Relaxed structures: P21/m V2O5(001) on Pnnm FeP2(010)

3 cells of V2O5(001) on 5 of FeP2(010), with [110] along [10-2]; the film is strained by +4.6% and −4.2% in the plane and +0.6% along its normal. The learned potential PET-MAD placed the film on the substrate, for up to three pairs of terminations. DFT then relaxed up to 6 Å on each side of the interface, with the rest of the substrate held and the rest of the film rigid, and the same atoms of each slab alone.

The interface (40 Fe, 90 O, 80 P and 36 V atoms), relaxed in r2SCAN+rVV10:
246
Lattice="-5.4215 4.9182 0 -8.1323 -4.9182 0 0 0 57.6" pbc="T T F"
P -10.842 -0.813 7.001
P -8.131 -0.813 7.001
P -5.42 -0.813 7.001
P -2.709 -0.813 7.001
P -5.42 4.105 7.001
Fe -9.489 -2.378 7.836
Fe -6.778 -2.378 7.836
Fe -4.067 -2.378 7.836
Fe -6.778 2.541 7.836
Fe -4.067 2.541 7.836
P -8.132 -4.019 8.448
P -10.842 0.899 8.448
P -8.132 0.899 8.448
P -5.421 0.899 8.448
P -2.71 0.899 8.448
P -9.488 -1.609 9.819
P -6.777 -1.609 9.819
P -4.066 -1.609 9.819
P -6.777 3.309 9.819
P -4.066 3.309 9.819
Fe -8.132 -4.913 10.534
Fe -10.842 0.005 10.534
Fe -8.132 0.005 10.534
Fe -5.421 0.005 10.534
Fe -2.71 0.005 10.534
P -9.487 -3.312 11.263
P -6.776 -3.312 11.263
P -9.487 1.607 11.263
P -6.776 1.607 11.263
P -4.065 1.607 11.263
P -10.843 -0.84 12.59
P -8.132 -0.84 12.59
P -5.421 -0.84 12.59
P -2.711 -0.84 12.59
P -5.421 4.078 12.59
Fe -9.488 -2.459 13.324
Fe -6.777 -2.459 13.324
Fe -4.066 -2.459 13.324
Fe -6.777 2.459 13.324
Fe -4.066 2.459 13.324
P -8.132 -4.078 14.059
P -10.843 0.84 14.059
P -8.132 0.84 14.059
P -5.421 0.84 14.059
P -2.711 0.84 14.059
P -9.488 -1.619 15.4
P -6.777 -1.619 15.4
P -4.066 -1.619 15.4
P -6.777 3.299 15.4
P -4.066 3.299 15.4
Fe -10.843 0 16.135
Fe -8.132 0 16.135
Fe -5.421 0 16.135
Fe -2.711 0 16.135
Fe 0 0 16.135
P -9.488 -3.299 16.87
P -6.777 -3.299 16.87
P -9.488 1.619 16.87
P -6.777 1.619 16.87
P -4.066 1.619 16.87
P -10.843 -0.84 18.211
P -8.132 -0.84 18.211
P -5.421 -0.84 18.211
P -2.711 -0.84 18.211
P -5.421 4.078 18.211
Fe -9.488 -2.459 18.945
Fe -6.777 -2.459 18.945
Fe -4.066 -2.459 18.945
Fe -6.777 2.459 18.945
Fe -4.066 2.459 18.945
P -8.132 -4.078 19.68
P -10.843 0.84 19.68
P -8.132 0.84 19.68
P -5.421 0.84 19.68
P -2.711 0.84 19.68
P -9.488 -1.619 21.021
P -6.777 -1.619 21.021
P -4.066 -1.619 21.021
P -6.777 3.299 21.021
P -4.066 3.299 21.021
Fe -10.843 0 21.756
Fe -8.132 0 21.756
Fe -5.421 0 21.756
Fe -2.711 0 21.756
Fe 0 0 21.756
P -9.488 -3.299 22.491
P -6.777 -3.299 22.491
P -9.488 1.619 22.491
P -6.777 1.619 22.491
P -4.066 1.619 22.491
P -10.842 -0.857 23.819
P -8.136 -0.859 23.812
P -2.716 -0.851 23.83
P -5.416 -0.839 23.843
P -5.427 4.061 23.818
Fe -9.491 -2.469 24.554
Fe -6.77 -2.465 24.573
Fe -4.068 -2.458 24.578
Fe -6.78 2.459 24.559
Fe -4.073 2.45 24.576
P -8.139 -4.072 25.269
P -10.828 0.844 25.272
P -8.135 0.836 25.266
P -5.437 0.848 25.33
P -2.721 0.844 25.293
P -9.486 -1.645 26.644
P -6.756 -1.57 26.619
P -6.813 3.299 26.633
P -4.066 3.359 26.608
P -4.072 -1.616 26.727
Fe -8.144 0.013 27.228
Fe -8.161 -4.861 27.265
Fe -10.8 0.047 27.257
Fe -2.704 0.078 27.302
Fe -5.448 0.066 27.417
P -6.741 -3.33 27.916
P -4.097 1.676 28.004
P -6.917 1.669 28.146
P -9.492 -3.316 28.159
P -9.408 1.567 28.197
O -6.585 -2.873 29.385
O -5.409 -0.426 29.366
O -4.182 2.298 29.415
O -12.391 -0.264 30.834
O -7.502 0.084 30.844
O -6.544 3.416 30.801
O -8.616 -3.109 30.918
V -5.802 -0.334 30.958
V -4.909 2.983 31.033
V -6.983 -3.475 31.107
O -3.746 -0.922 31.486
O -9.986 0.794 31.66
O -5.234 1.219 31.696
O -6.099 -1.962 31.769
O -2.978 2.609 31.776
V -2.348 -1.205 32.223
V -8.576 0.416 32.296
V -9.707 -2.786 32.402
O -8.68 -1.342 32.748
O -1.613 0.363 32.657
O -7.669 1.967 32.66
O -5.243 3.246 33.025
O -7.178 -3.648 33.086
O -6.36 -0.173 33.401
V -5.593 1.415 33.727
V -6.464 -1.929 33.776
V -12.78 -0.276 33.978
O -2.749 -1.092 34.275
O -9.911 -2.768 34.367
O -5.013 -2.348 34.38
O -8.875 0.522 34.362
O -4.126 1.064 34.364
O -11.263 -0.632 34.492
V -2.255 0.521 35.031
O -6.615 1.856 35.041
V -8.472 2.177 35.043
O -7.583 -1.769 35.083
V -9.354 -1.12 35.057
O -0.383 -0.02 35.167
O -9.677 -1.001 36.574
O -5.308 -0.544 36.587
O -2.448 0.639 36.574
O -11.633 1.096 36.587
O -8.773 2.278 36.574
O -4.404 2.735 36.587
O -8.352 -3.177 37.947
O -7.449 0.102 37.947
O -6.545 3.38 37.947
V -6.609 -3.65 38.102
V -5.705 -0.371 38.102
V -4.802 2.908 38.102
O -6.008 -2.033 38.787
O -3.629 -0.809 38.753
O -12.333 -0.394 38.787
O -9.954 0.831 38.753
O -5.105 1.246 38.787
O -2.725 2.47 38.753
V -9.429 -2.916 39.33
V -2.2 -1.276 39.33
V -8.526 0.363 39.33
O -8.625 -1.365 39.852
O -1.396 0.274 39.852
O -7.721 1.913 39.852
O -7.218 -3.469 40.345
O -6.314 -0.19 40.345
O -5.41 3.089 40.345
V -6.418 -1.917 40.87
V -12.743 -0.278 40.87
V -5.514 1.362 40.87
O -9.835 -2.802 41.41
O -2.606 -1.163 41.41
O -8.931 0.477 41.41
O -4.991 -2.389 41.45
O -11.316 -0.749 41.45
O -4.088 0.89 41.45
V -9.241 -1.185 42.096
V -2.013 0.455 42.096
V -8.338 2.094 42.096
O -7.497 -1.656 42.252
O -0.268 -0.016 42.252
O -6.593 1.623 42.252
O -9.639 -1.01 43.611
O -5.27 -0.554 43.624
O -2.411 0.629 43.611
O -11.595 1.086 43.624
O -8.736 2.268 43.611
O -4.367 2.725 43.624
O -8.315 -3.187 44.984
O -7.411 0.092 44.984
O -6.507 3.371 44.984
V -6.584 -3.677 45.127
V -5.681 -0.398 45.127
V -4.777 2.881 45.127
O -5.966 -2.07 45.812
O -3.607 -0.9 45.818
O -12.291 -0.43 45.812
O -9.933 0.74 45.818
O -5.063 1.209 45.812
O -2.704 2.379 45.818
V -9.381 -2.919 46.37
V -2.153 -1.28 46.37
V -8.478 0.36 46.37
O -8.571 -1.372 46.875
O -1.342 0.267 46.875
O -7.667 1.907 46.875
O -7.114 -3.516 47.419
O -6.211 -0.237 47.419
O -5.307 3.042 47.419
V -6.319 -1.965 47.944
V -12.644 -0.326 47.944
V -5.415 1.314 47.944
O -9.737 -2.821 48.478
O -4.875 -2.338 48.546
O -2.508 -1.182 48.478
O -11.2 -0.698 48.546
O -8.833 0.457 48.478
O -3.971 0.941 48.546
V -9.137 -1.22 49.172
V -1.909 0.42 49.172
V -8.234 2.059 49.172
O -7.384 -1.69 49.309
O -0.156 -0.051 49.309
O -6.481 1.589 49.309
O -9.539 -1.102 50.671
O -2.31 0.537 50.671
O -8.635 2.177 50.671

The strained slab of P21/m V2O5(001) alone (90 O and 36 V atoms), relaxed in r2SCAN+rVV10:
126
Lattice="-5.4215 4.9182 0 -8.1323 -4.9182 0 0 0 34.56" pbc="T T F"
O -6.291 -3.683 6.713
O -5.386 -0.404 6.713
O -4.483 2.875 6.713
O -8.471 -3.096 8.064
O -7.567 0.183 8.064
O -6.664 3.462 8.065
V -6.704 -3.568 8.21
V -5.8 -0.289 8.21
V -4.897 2.99 8.21
O -6.113 -1.966 8.895
O -3.751 -0.813 8.852
O -12.438 -0.327 8.895
O -10.076 0.826 8.851
O -5.209 1.313 8.895
O -2.847 2.466 8.851
V -9.523 -2.827 9.435
V -2.294 -1.187 9.435
V -8.619 0.452 9.435
O -8.732 -1.273 9.973
O -1.503 0.366 9.973
O -7.829 2.006 9.973
O -7.294 -3.411 10.481
O -6.39 -0.132 10.481
O -5.487 3.147 10.481
V -6.486 -1.863 11.011
V -12.811 -0.223 11.011
V -5.582 1.416 11.011
O -9.901 -2.716 11.568
O -5.024 -2.244 11.567
O -2.672 -1.077 11.568
O -11.349 -0.604 11.567
O -8.997 0.563 11.568
O -4.12 1.035 11.567
V -9.3 -1.109 12.251
V -2.071 0.531 12.251
V -8.396 2.17 12.251
O -7.547 -1.592 12.384
O -0.318 0.048 12.384
O -6.643 1.687 12.384
O -9.671 -0.975 13.764
O -5.302 -0.518 13.777
O -2.442 0.665 13.764
O -11.627 1.121 13.777
O -8.768 2.304 13.764
O -4.398 2.761 13.777
O -8.346 -3.151 15.137
O -7.443 0.127 15.137
O -6.539 3.406 15.137
V -6.603 -3.624 15.292
V -5.7 -0.345 15.292
V -4.796 2.934 15.292
O -10.852 -2.422 15.943
O -3.623 -0.783 15.943
O -9.948 0.857 15.943
O -6.003 -2.007 15.977
O -12.328 -0.368 15.977
O -5.099 1.271 15.977
V -9.423 -2.89 16.52
V -2.195 -1.251 16.52
V -8.52 0.389 16.52
O -8.619 -1.34 17.042
O -1.391 0.3 17.042
O -7.716 1.939 17.042
O -7.212 -3.443 17.535
O -6.308 -0.164 17.535
O -5.405 3.115 17.535
V -6.412 -1.891 18.06
V -12.737 -0.252 18.06
V -5.509 1.387 18.06
O -9.829 -2.777 18.6
O -4.986 -2.363 18.64
O -2.601 -1.137 18.6
O -11.311 -0.723 18.64
O -8.926 0.502 18.6
O -4.082 0.916 18.64
V -9.236 -1.159 19.286
V -2.007 0.48 19.286
V -8.332 2.12 19.286
O -7.491 -1.63 19.442
O -0.262 0.009 19.442
O -6.587 1.649 19.442
O -9.634 -0.985 20.801
O -5.264 -0.528 20.814
O -2.405 0.655 20.801
O -11.59 1.112 20.814
O -8.73 2.294 20.801
O -4.361 2.751 20.814
O -8.309 -3.161 22.174
O -7.405 0.118 22.174
O -6.502 3.396 22.174
V -6.579 -3.651 22.317
V -5.675 -0.372 22.317
V -4.771 2.907 22.317
O -5.96 -2.044 23.003
O -3.602 -0.874 23.008
O -12.285 -0.404 23.003
O -9.927 0.766 23.008
O -5.057 1.235 23.003
O -2.698 2.405 23.008
V -9.376 -2.893 23.56
V -2.147 -1.254 23.56
V -8.472 0.386 23.56
O -8.565 -1.346 24.065
O -1.336 0.293 24.065
O -7.661 1.933 24.065
O -7.108 -3.49 24.609
O -6.205 -0.211 24.609
O -5.301 3.068 24.609
V -6.313 -1.939 25.134
V -12.638 -0.3 25.134
V -5.41 1.339 25.134
O -9.731 -2.796 25.668
O -4.869 -2.312 25.736
O -2.502 -1.156 25.668
O -11.194 -0.672 25.736
O -8.827 0.483 25.668
O -3.965 0.967 25.736
V -9.132 -1.194 26.362
V -1.903 0.446 26.362
V -8.228 2.085 26.362
O -7.379 -1.664 26.499
O -0.15 -0.025 26.499
O -6.475 1.614 26.499
O -9.533 -1.076 27.861
O -2.304 0.563 27.861
O -8.63 2.203 27.861
